Relaxed structures: Pnma YCuS2(001) on Fd-3m Ge(111)

1 cell of YCuS2(001) on 4 of Ge(111), with [010] along [10-1]; the film is strained by +3.5% and +1.8% in the plane and −2.3% along its normal. The learned potential PET-MAD placed the film on the substrate, for up to three pairs of terminations. DFT then relaxed up to 6 Å on each side of the interface, with the rest of the substrate held and the rest of the film rigid, and the same atoms of each slab alone.

The interface (12 Cu, 56 Ge, 4 H, 24 S and 12 Y atoms), relaxed in r2SCAN+rVV10:
108
Lattice="4.0008 0 0 0 13.8592 0 0 0 56" pbc="T T F"
H 2.011 1.156 7.014
H 0.011 4.621 7.014
H 2.011 8.085 7.014
H 0.011 11.55 7.014
Ge 2.009 1.157 8.556
Ge 0.009 4.622 8.556
Ge 2.009 8.086 8.556
Ge 0.009 11.551 8.556
Ge 0.008 2.312 9.335
Ge 2.008 5.776 9.335
Ge 0.008 9.241 9.335
Ge 2.008 12.706 9.335
Ge 0.007 2.311 11.78
Ge 2.008 5.775 11.78
Ge 0.007 9.24 11.78
Ge 2.008 12.705 11.78
Ge 0.007 0 12.602
Ge 2.007 3.465 12.602
Ge 0.007 6.93 12.602
Ge 2.007 10.395 12.602
Ge 0 0 15.051
Ge 2 3.465 15.051
Ge 0 6.93 15.051
Ge 2 10.394 15.051
Ge 2 1.155 15.868
Ge 0 4.62 15.868
Ge 2 8.085 15.868
Ge 0 11.549 15.868
Ge 2 1.155 18.318
Ge 0 4.62 18.318
Ge 2 8.085 18.318
Ge 0 11.549 18.318
Ge 0 2.31 19.134
Ge 2 5.775 19.134
Ge 0 9.239 19.134
Ge 2 12.704 19.134
Ge 0 2.31 21.584
Ge 2 5.775 21.584
Ge 0 9.239 21.584
Ge 2 12.704 21.584
Ge 0 0 22.401
Ge 2 3.465 22.401
Ge 0 6.93 22.401
Ge 2 10.394 22.401
Ge 3.998 6.834 24.828
Ge 1.998 10.392 24.808
Ge 3.999 0.114 24.88
Ge 1.998 3.508 24.918
Ge 1.998 8.046 25.504
Ge 3.998 11.611 25.497
Ge 1.998 1.231 25.836
Ge 3.998 4.595 25.888
Ge 1.996 7.91 27.913
Ge 3.996 11.652 27.906
Ge 1.998 1.454 28.378
Ge 3.998 4.646 28.441
Ge 3.997 9.25 28.373
Ge 1.995 12.868 28.626
Ge 1.997 5.864 29.314
Ge 3.998 2.376 29.6
Cu 1.991 10.118 30.601
S 3.991 9.052 30.745
S 1.991 12.328 30.899
Y 1.99 7.385 31.911
Cu 0.015 2.253 32.1
Y 3.991 11.48 32.478
S 3.981 0.079 33.332
S 1.982 3.124 33.313
S 3.99 6.603 33.398
S 1.991 9.828 33.492
Cu 3.993 8.741 34.206
Y 1.979 0.855 34.906
Y 3.98 4.326 34.864
Cu 1.979 10.127 35.79
S 3.981 2.075 36.421
S 1.98 5.354 36.408
S 3.982 9.003 36.495
S 1.979 12.283 36.51
Cu 1.979 3.199 37.215
Y 1.984 7.645 37.936
Y 3.98 11.363 38.028
Cu 3.982 1.949 38.743
S 1.981 3.075 39.536
S 3.983 6.725 39.454
S 1.981 10.003 39.466
S 3.982 13.656 39.547
Cu 3.981 8.882 40.258
Y 3.979 4.432 40.973
Y 1.981 0.714 41.068
Cu 1.979 10.131 41.786
S 3.981 2.075 42.505
S 1.98 5.354 42.492
S 3.982 9.003 42.579
S 1.979 12.283 42.594
Cu 1.979 3.195 43.275
Y 1.982 7.627 44.002
Y 3.979 11.368 44.128
Cu 3.977 1.935 44.823
S 1.98 3.139 45.59
S 3.982 6.732 45.557
S 1.98 10.012 45.608
S 3.98 13.635 45.705
Cu 3.979 8.941 45.962
Y 1.979 0.963 47.031
Y 3.978 4.563 47.235
S 3.981 1.993 48.662
S 1.977 5.294 48.726
Cu 1.98 3.109 49.028

The strained slab of Pnma YCuS2(001) alone (12 Cu, 24 S and 12 Y atoms), relaxed in r2SCAN+rVV10:
48
Lattice="4.0008 0 0 0 13.8592 0 0 0 33.6" pbc="T T F"
Cu 1.974 10.089 7.261
S 3.974 9.001 7.622
S 1.973 12.287 7.558
Y 3.973 11.551 9.051
Y 1.973 7.966 9.263
Cu 3.975 2.098 10.349
S 3.973 6.792 10.599
S 1.975 3.147 10.675
S 1.973 10.143 10.717
S 3.975 13.73 10.74
Cu 3.97 8.949 11.482
Y 3.975 4.507 12.179
Y 1.975 0.766 12.281
Cu 1.975 10.198 13.028
S 3.976 2.148 13.72
S 1.974 5.427 13.707
S 3.977 9.076 13.794
S 1.974 12.356 13.809
Cu 1.974 3.272 14.514
Y 1.979 7.718 15.235
Y 3.975 11.436 15.327
Cu 3.977 2.022 16.042
S 1.976 3.148 16.835
S 3.978 6.798 16.753
S 1.976 10.076 16.765
S 3.978 13.729 16.846
Cu 3.976 8.954 17.557
Y 3.974 4.505 18.272
Y 1.976 0.787 18.367
Cu 1.974 10.204 19.085
S 3.976 2.148 19.805
S 1.974 5.427 19.791
S 3.977 9.076 19.878
S 1.974 12.356 19.893
Cu 1.974 3.268 20.574
Y 1.977 7.7 21.301
Y 3.974 11.441 21.427
Cu 3.972 2.008 22.122
S 1.975 3.212 22.889
S 3.977 6.805 22.856
S 1.975 10.085 22.907
S 3.975 13.708 23.004
Cu 3.974 9.014 23.262
Y 1.974 1.036 24.33
Y 3.973 4.636 24.534
S 3.976 2.066 25.961
S 1.972 5.367 26.026
Cu 1.975 3.182 26.327
